Relaxed structures from a DFT study of MoOBr2 adsorbed on Mo/Si-terminated tetragonal MoSi2(110)

They can include metastable forms and reference structures, such as a clean host or a free molecule. Learned potentials proposed many of the starting structures, and made any amorphous part.

A slab (Br2Mo29OSi56, net moment 0.5 μB), relaxed in rev-vdW-DF2 with the first 42 atoms held:
88
Lattice="12.0174 0 0 -6.0044 10.4182 0 0 0 22.5" pbc="T T F"
Si 10.746 0.245 6
Mo 8.155 0.744 6
Si 5.564 1.243 6
Si 3.021 1.733 6
Mo 0.43 2.232 6
Si 9.857 2.732 6
Si 7.314 3.222 6
Mo 4.723 3.721 6
Si 2.132 4.22 6
Si -0.411 4.71 6
Mo -3.002 5.209 6
Si 6.424 5.708 6
Si 3.881 6.198 6
Mo 1.29 6.697 6
Si -1.301 7.197 6
Si -3.844 7.686 6
Mo 5.583 8.186 6
Si 2.992 8.685 6
Si 0.449 9.175 6
Mo -2.142 9.674 6
Si -4.733 10.173 6
Mo 0 0 8.274
Si 9.426 0.499 8.274
Si 6.884 0.989 8.274
Mo 4.293 1.488 8.274
Si 1.702 1.988 8.274
Si -0.841 2.477 8.274
Mo 8.585 2.977 8.274
Si 5.994 3.476 8.274
Si 3.451 3.966 8.274
Mo 0.86 4.465 8.274
Si -1.731 4.964 8.274
Si 7.744 5.454 8.274
Mo 5.153 5.953 8.274
Si 2.562 6.452 8.274
Si 0.019 6.942 8.274
Mo -2.572 7.441 8.274
Si 6.854 7.941 8.274
Si 4.312 8.431 8.274
Mo 1.721 8.93 8.274
Si -0.871 9.429 8.274
Si -3.413 9.919 8.274
Mo 8.155 0.741 10.513
Mo 0.432 2.24 10.519
Mo 4.728 3.729 10.518
Mo 9.013 5.208 10.514
Si 3.902 6.196 10.538
Mo 5.585 8.178 10.515
Mo -2.143 9.673 10.518
Si 10.742 0.246 10.559
Si 5.565 1.244 10.561
Si 3.016 1.73 10.569
Si 9.861 2.731 10.564
Si 7.31 3.221 10.566
Si 2.131 4.211 10.569
Si -0.415 4.706 10.593
Si 6.445 5.705 10.571
Mo 1.278 6.697 10.567
Si -1.307 7.194 10.572
Si -3.85 7.688 10.57
Si 2.997 8.695 10.573
Si 0.448 9.182 10.593
Si -4.731 10.171 10.559
Mo 0.002 0.005 12.699
Mo 4.291 1.496 12.711
Mo 8.576 2.961 12.707
Mo 5.132 5.961 12.736
Si 2.632 6.461 12.712
Mo -2.582 7.436 12.721
Si 9.409 0.531 12.813
Si 6.903 0.999 12.796
Si 1.668 1.982 12.824
Si -0.818 2.451 12.825
Si 5.981 3.48 12.84
Si 3.506 3.938 12.796
Si -1.806 4.944 12.813
Si 7.75 5.45 12.847
Si 6.828 7.958 12.841
Si 4.355 8.461 12.806
Mo 1.726 8.943 12.809
Si -0.925 9.465 12.832
Si -3.411 9.905 12.826
Mo 0.845 4.452 12.851
Si -0.062 7.038 12.902
Mo 1.449 6.424 14.799
O 0.687 4.799 14.909
Br 4.048 6.223 15.405
Br 1.395 8.912 15.493

A slab (Br2Mo29OSi56), relaxed in rev-vdW-DF2 with the first 42 atoms held:
88
Lattice="12.0174 0 0 -6.0044 10.4182 0 0 0 22.5" pbc="T T F"
Si 10.746 0.245 6
Mo 8.155 0.744 6
Si 5.564 1.243 6
Si 3.021 1.733 6
Mo 0.43 2.232 6
Si 9.857 2.732 6
Si 7.314 3.222 6
Mo 4.723 3.721 6
Si 2.132 4.22 6
Si -0.411 4.71 6
Mo -3.002 5.209 6
Si 6.424 5.708 6
Si 3.881 6.198 6
Mo 1.29 6.697 6
Si -1.301 7.197 6
Si -3.844 7.686 6
Mo 5.583 8.186 6
Si 2.992 8.685 6
Si 0.449 9.175 6
Mo -2.142 9.674 6
Si -4.733 10.173 6
Mo 0 0 8.274
Si 9.426 0.499 8.274
Si 6.884 0.989 8.274
Mo 4.293 1.488 8.274
Si 1.702 1.988 8.274
Si -0.841 2.477 8.274
Mo 8.585 2.977 8.274
Si 5.994 3.476 8.274
Si 3.451 3.966 8.274
Mo 0.86 4.465 8.274
Si -1.731 4.964 8.274
Si 7.744 5.454 8.274
Mo 5.153 5.953 8.274
Si 2.562 6.452 8.274
Si 0.019 6.942 8.274
Mo -2.572 7.441 8.274
Si 6.854 7.941 8.274
Si 4.312 8.431 8.274
Mo 1.721 8.93 8.274
Si -0.871 9.429 8.274
Si -3.413 9.919 8.274
Si 5.525 1.276 10.516
Mo 0.436 2.237 10.511
Si 9.861 2.742 10.549
Mo 4.716 3.712 10.541
Mo -2.998 5.21 10.513
Mo 1.288 6.694 10.509
Mo 5.577 8.199 10.509
Mo -2.154 9.682 10.524
Si 10.748 0.259 10.562
Mo 8.175 0.745 10.553
Si 3.014 1.734 10.597
Si 7.294 3.244 10.637
Si 2.141 4.218 10.554
Si -0.418 4.714 10.568
Si 6.416 5.713 10.567
Si 3.884 6.203 10.556
Si -1.307 7.187 10.556
Si -3.859 7.69 10.552
Si 3.003 8.681 10.584
Si 0.443 9.131 10.562
Si -4.739 10.173 10.563
Si 6.696 0.729 12.532
Mo 11.998 0.03 12.714
Mo 0.878 4.459 12.698
Mo 5.144 5.989 12.717
Mo -2.6 7.43 12.693
Mo 4.312 1.425 12.834
Si 1.683 1.987 12.824
Si -0.809 2.505 12.77
Mo 8.578 3.016 12.785
Si 3.472 3.983 12.812
Si 7.76 5.478 12.791
Si 2.554 6.424 12.787
Si 0.017 6.89 12.806
Si 6.826 7.968 12.82
Si 4.332 8.434 12.837
Mo 1.698 8.851 12.78
Si -0.966 9.306 12.842
Si -3.424 9.92 12.821
Si -1.754 4.971 12.851
Si 9.466 0.439 12.978
Si 6.057 3.696 13.219
O 8.843 1.493 14.227
Mo 6.844 1.816 14.529
Br 1.175 9.563 15.371
Br 4.406 1.737 15.476

A slab (Br2Mo29OSi56), relaxed in rev-vdW-DF2 with the first 42 atoms held:
88
Lattice="12.0174 0 0 -6.0044 10.4182 0 0 0 22.5" pbc="T T F"
Si 10.746 0.245 6
Mo 8.155 0.744 6
Si 5.564 1.243 6
Si 3.021 1.733 6
Mo 0.43 2.232 6
Si 9.857 2.732 6
Si 7.314 3.222 6
Mo 4.723 3.721 6
Si 2.132 4.22 6
Si -0.411 4.71 6
Mo -3.002 5.209 6
Si 6.424 5.708 6
Si 3.881 6.198 6
Mo 1.29 6.697 6
Si -1.301 7.197 6
Si -3.844 7.686 6
Mo 5.583 8.186 6
Si 2.992 8.685 6
Si 0.449 9.175 6
Mo -2.142 9.674 6
Si -4.733 10.173 6
Mo 0 0 8.274
Si 9.426 0.499 8.274
Si 6.884 0.989 8.274
Mo 4.293 1.488 8.274
Si 1.702 1.988 8.274
Si -0.841 2.477 8.274
Mo 8.585 2.977 8.274
Si 5.994 3.476 8.274
Si 3.451 3.966 8.274
Mo 0.86 4.465 8.274
Si -1.731 4.964 8.274
Si 7.744 5.454 8.274
Mo 5.153 5.953 8.274
Si 2.562 6.452 8.274
Si 0.019 6.942 8.274
Mo -2.572 7.441 8.274
Si 6.854 7.941 8.274
Si 4.312 8.431 8.274
Mo 1.721 8.93 8.274
Si -0.871 9.429 8.274
Si -3.413 9.919 8.274
Mo 8.155 0.741 10.515
Mo 0.429 2.245 10.501
Mo 4.721 3.733 10.525
Mo -2.998 5.217 10.533
Mo 1.292 6.696 10.511
Mo -2.143 9.66 10.522
Si 10.743 0.251 10.566
Si 5.56 1.236 10.557
Si 3.016 1.736 10.552
Si 9.865 2.723 10.564
Si 7.309 3.195 10.569
Si 2.134 4.221 10.565
Si -0.408 4.714 10.553
Si 6.409 5.717 10.552
Si 3.877 6.2 10.588
Si -1.298 7.199 10.566
Si -3.852 7.693 10.628
Mo 5.587 8.174 10.564
Si 2.995 8.682 10.564
Si 0.442 9.176 10.565
Si -4.736 10.181 10.566
Mo -0.003 0.05 12.719
Mo 4.279 1.484 12.698
Mo 0.848 4.479 12.711
Si 7.69 5.307 12.67
Mo 1.715 8.921 12.704
Si 9.394 0.491 12.827
Si 6.891 0.96 12.818
Si 1.677 2.012 12.808
Si -0.829 2.48 12.813
Mo 8.579 2.944 12.752
Si 5.939 3.417 12.824
Si 3.454 3.95 12.822
Si -1.695 4.923 12.786
Mo 5.154 5.905 12.813
Si 2.519 6.443 12.82
Si 0.022 6.974 12.802
Mo -2.575 7.457 12.848
Si 4.276 8.463 12.847
Si -0.899 9.446 12.836
Si -3.405 9.978 12.797
Si 6.726 8.082 13.005
Mo 7.556 6.511 14.709
O -2.952 7.48 14.879
Br 8.144 3.895 15.364
Br 5.123 6.15 15.484

A slab (Br2Mo29OSi56), relaxed in rev-vdW-DF2 with the first 42 atoms held:
88
Lattice="12.0174 0 0 -6.0044 10.4182 0 0 0 22.5" pbc="T T F"
Si 10.746 0.245 6
Mo 8.155 0.744 6
Si 5.564 1.243 6
Si 3.021 1.733 6
Mo 0.43 2.232 6
Si 9.857 2.732 6
Si 7.314 3.222 6
Mo 4.723 3.721 6
Si 2.132 4.22 6
Si -0.411 4.71 6
Mo -3.002 5.209 6
Si 6.424 5.708 6
Si 3.881 6.198 6
Mo 1.29 6.697 6
Si -1.301 7.197 6
Si -3.844 7.686 6
Mo 5.583 8.186 6
Si 2.992 8.685 6
Si 0.449 9.175 6
Mo -2.142 9.674 6
Si -4.733 10.173 6
Mo 0 0 8.274
Si 9.426 0.499 8.274
Si 6.884 0.989 8.274
Mo 4.293 1.488 8.274
Si 1.702 1.988 8.274
Si -0.841 2.477 8.274
Mo 8.585 2.977 8.274
Si 5.994 3.476 8.274
Si 3.451 3.966 8.274
Mo 0.86 4.465 8.274
Si -1.731 4.964 8.274
Si 7.744 5.454 8.274
Mo 5.153 5.953 8.274
Si 2.562 6.452 8.274
Si 0.019 6.942 8.274
Mo -2.572 7.441 8.274
Si 6.854 7.941 8.274
Si 4.312 8.431 8.274
Mo 1.721 8.93 8.274
Si -0.871 9.429 8.274
Si -3.413 9.919 8.274
Mo 8.153 0.736 10.513
Mo 0.434 2.242 10.52
Mo 4.724 3.726 10.51
Mo 1.292 6.688 10.533
Mo 5.583 8.18 10.511
Mo -2.15 9.666 10.523
Si 10.744 0.243 10.559
Si 5.563 1.252 10.562
Si 3.013 1.736 10.562
Si 9.854 2.727 10.563
Si 7.309 3.215 10.566
Si 2.133 4.217 10.565
Si -0.419 4.707 10.629
Mo -2.994 5.221 10.566
Si 6.429 5.707 10.57
Si 3.885 6.194 10.553
Si -1.319 7.194 10.551
Si -3.848 7.688 10.586
Si 3.004 8.69 10.563
Si 0.452 9.2 10.567
Si -4.733 10.174 10.559
Mo 4.276 1.501 12.704
Mo 8.573 2.941 12.713
Mo 5.139 5.953 12.713
Si 0.02 7.096 12.669
Mo 1.721 8.959 12.742
Mo -6.003 10.414 12.705
Si 9.405 0.509 12.821
Si 6.895 0.998 12.826
Si 1.673 1.982 12.826
Si -0.845 2.41 12.796
Si 5.95 3.465 12.832
Si 3.449 3.952 12.8
Si 7.7 5.428 12.848
Si 2.613 6.489 12.786
Mo -2.554 7.487 12.814
Si 6.819 7.954 12.814
Si 4.331 8.444 12.816
Si -0.909 9.505 12.822
Si -3.412 9.937 12.82
Mo 0.856 4.451 12.85
Si -1.897 4.891 12.998
Mo -0.534 6.031 14.714
O 0.492 4.559 14.881
Br 0.954 8.245 15.368
Br -2.663 7.274 15.486

A slab (Br2Mo29OSi56), relaxed in rev-vdW-DF2 with the first 42 atoms held:
88
Lattice="12.0174 0 0 -6.0044 10.4182 0 0 0 22.5" pbc="T T F"
Si 10.746 0.245 6
Mo 8.155 0.744 6
Si 5.564 1.243 6
Si 3.021 1.733 6
Mo 0.43 2.232 6
Si 9.857 2.732 6
Si 7.314 3.222 6
Mo 4.723 3.721 6
Si 2.132 4.22 6
Si -0.411 4.71 6
Mo -3.002 5.209 6
Si 6.424 5.708 6
Si 3.881 6.198 6
Mo 1.29 6.697 6
Si -1.301 7.197 6
Si -3.844 7.686 6
Mo 5.583 8.186 6
Si 2.992 8.685 6
Si 0.449 9.175 6
Mo -2.142 9.674 6
Si -4.733 10.173 6
Mo 0 0 8.274
Si 9.426 0.499 8.274
Si 6.884 0.989 8.274
Mo 4.293 1.488 8.274
Si 1.702 1.988 8.274
Si -0.841 2.477 8.274
Mo 8.585 2.977 8.274
Si 5.994 3.476 8.274
Si 3.451 3.966 8.274
Mo 0.86 4.465 8.274
Si -1.731 4.964 8.274
Si 7.744 5.454 8.274
Mo 5.153 5.953 8.274
Si 2.562 6.452 8.274
Si 0.019 6.942 8.274
Mo -2.572 7.441 8.274
Si 6.854 7.941 8.274
Si 4.312 8.431 8.274
Mo 1.721 8.93 8.274
Si -0.871 9.429 8.274
Si -3.413 9.919 8.274
Si 10.769 0.241 10.528
Mo 0.429 2.233 10.512
Mo 4.72 3.721 10.512
Mo 9.013 5.197 10.523
Mo 1.294 6.71 10.526
Mo 5.584 8.185 10.512
Mo -2.143 9.673 10.514
Mo 8.15 0.745 10.557
Si 5.551 1.246 10.551
Si 3.01 1.738 10.564
Si 9.859 2.736 10.589
Si 7.312 3.224 10.593
Si 2.131 4.223 10.565
Si -0.414 4.712 10.566
Si 6.425 5.705 10.561
Si 3.878 6.199 10.57
Si -1.3 7.196 10.563
Si -3.846 7.682 10.568
Si 2.992 8.68 10.589
Si 0.446 9.172 10.594
Si -4.717 10.169 10.566
Mo 0.008 -0.001 12.695
Si 9.515 0.485 12.717
Mo 4.273 1.493 12.705
Mo 0.864 4.485 12.711
Mo 5.16 5.95 12.711
Mo -2.571 7.42 12.711
Si 6.821 1 12.788
Si 1.665 2.001 12.835
Si -0.778 2.491 12.836
Mo 8.561 2.954 12.831
Si 5.92 3.485 12.827
Si 3.466 3.965 12.827
Si -1.76 4.973 12.837
Si 7.769 5.472 12.8
Si 2.539 6.452 12.836
Si 0.037 6.912 12.804
Si 6.828 7.944 12.83
Si 4.364 8.402 12.83
Mo 1.708 8.958 12.833
Si -0.948 9.44 12.835
Si -3.383 9.906 12.841
Mo 8.604 0.662 14.933
O 10.196 0.354 15.45
Br 8.208 3.081 15.507
Br 1.345 8.973 15.51
